Relaxed surfaces of KBa3Cu8S8 (Pm)

Miller indices refer to the conventional cell with roughly a = 9.3 Å, b = 4.0 Å, c = 10.4 Å, beta = 90.1°. A slab's termination, or an adsorbate's site, needn't be the most stable one. Unless it was free, the lattice is the bulk crystal's, which may come from another functional.

A (201) slab with CH3 added as an adsorbate (Ba12CCu32H3K4S32), relaxed in HSE06+D4 with the first 50 atoms held:
84
Lattice="7.9787 0 0 0 22.5416 0 0 0 23.9138" pbc="T T F"
S 1.995 11.366 6.126
S 5.984 11.366 6.126
S 1.995 2.555 6.887
S 5.984 2.555 6.887
Cu 1.995 4.853 6.899
Cu 5.984 4.853 6.899
Cu 0 11.789 6.973
Cu 3.989 11.789 6.973
S 0 5.958 7.134
S 3.989 5.958 7.134
Ba 1.995 8.417 7.113
Ba 5.984 8.417 7.113
Cu 0 1.45 7.154
Cu 3.989 1.45 7.154
Cu 1.995 12.933 7.825
Cu 5.984 12.933 7.825
Cu 0 19.946 8.384
Cu 3.989 19.946 8.384
S 1.995 18.865 8.46
S 5.984 18.865 8.46
Cu 1.995 0.808 8.561
Cu 5.984 0.808 8.561
S 0 22.168 8.602
S 3.989 22.168 8.602
S 0 13.521 8.782
S 3.989 13.521 8.782
Ba 0 16.606 8.765
Ba 3.989 16.606 8.765
Ba 0 3.632 9.299
Ba 3.989 3.632 9.299
S 0 9.203 9.35
S 3.989 9.203 9.35
Cu 0 6.848 9.43
Cu 3.989 6.848 9.43
Cu 1.995 8.438 10.419
Cu 5.984 8.438 10.419
S 1.995 5.983 10.504
S 5.984 5.983 10.504
K 1.995 11.574 10.53
K 5.984 11.574 10.53
S 1.995 1.888 10.912
S 5.984 1.888 10.912
Cu 1.995 17.978 10.884
Cu 5.984 17.978 10.884
Cu 0 14.247 11.106
Cu 3.989 14.247 11.106
S 1.995 15.631 11.185
S 5.984 15.631 11.185
Ba 1.995 21.363 11.187
Ba 5.984 21.363 11.187
S 0.015 18.939 11.56
S 3.975 18.939 11.56
Cu 0 2.202 12.017
Cu 3.989 2.202 12.017
Cu 1.995 4.224 12.16
Cu 5.984 4.223 12.161
Ba 0 7.037 12.69
Ba 3.99 7.037 12.69
S 1.995 9.342 12.707
S 5.984 9.344 12.707
Cu 1.995 13.715 12.676
Cu 5.984 13.684 12.685
Cu 0.001 10.47 12.91
Cu 3.988 10.47 12.91
S 0.005 12.803 13.016
S 3.985 12.803 13.016
S 3.99 4.037 13.418
S 7.978 4.037 13.418
Ba 4.043 16.614 13.43
Ba 7.925 16.614 13.43
Cu 4.028 19.706 13.769
Cu 7.94 19.706 13.769
S 4.012 22.111 13.831
S 7.956 22.111 13.831
Cu 1.995 21.192 14.309
Cu 5.984 21.034 14.435
K 1.995 1.942 14.613
K 5.984 1.915 14.611
S 5.984 18.67 14.738
S 1.995 18.757 14.693
C 1.995 18.732 16.513
H 1.995 17.706 16.879
H 1.101 19.235 16.875
H 2.888 19.235 16.875
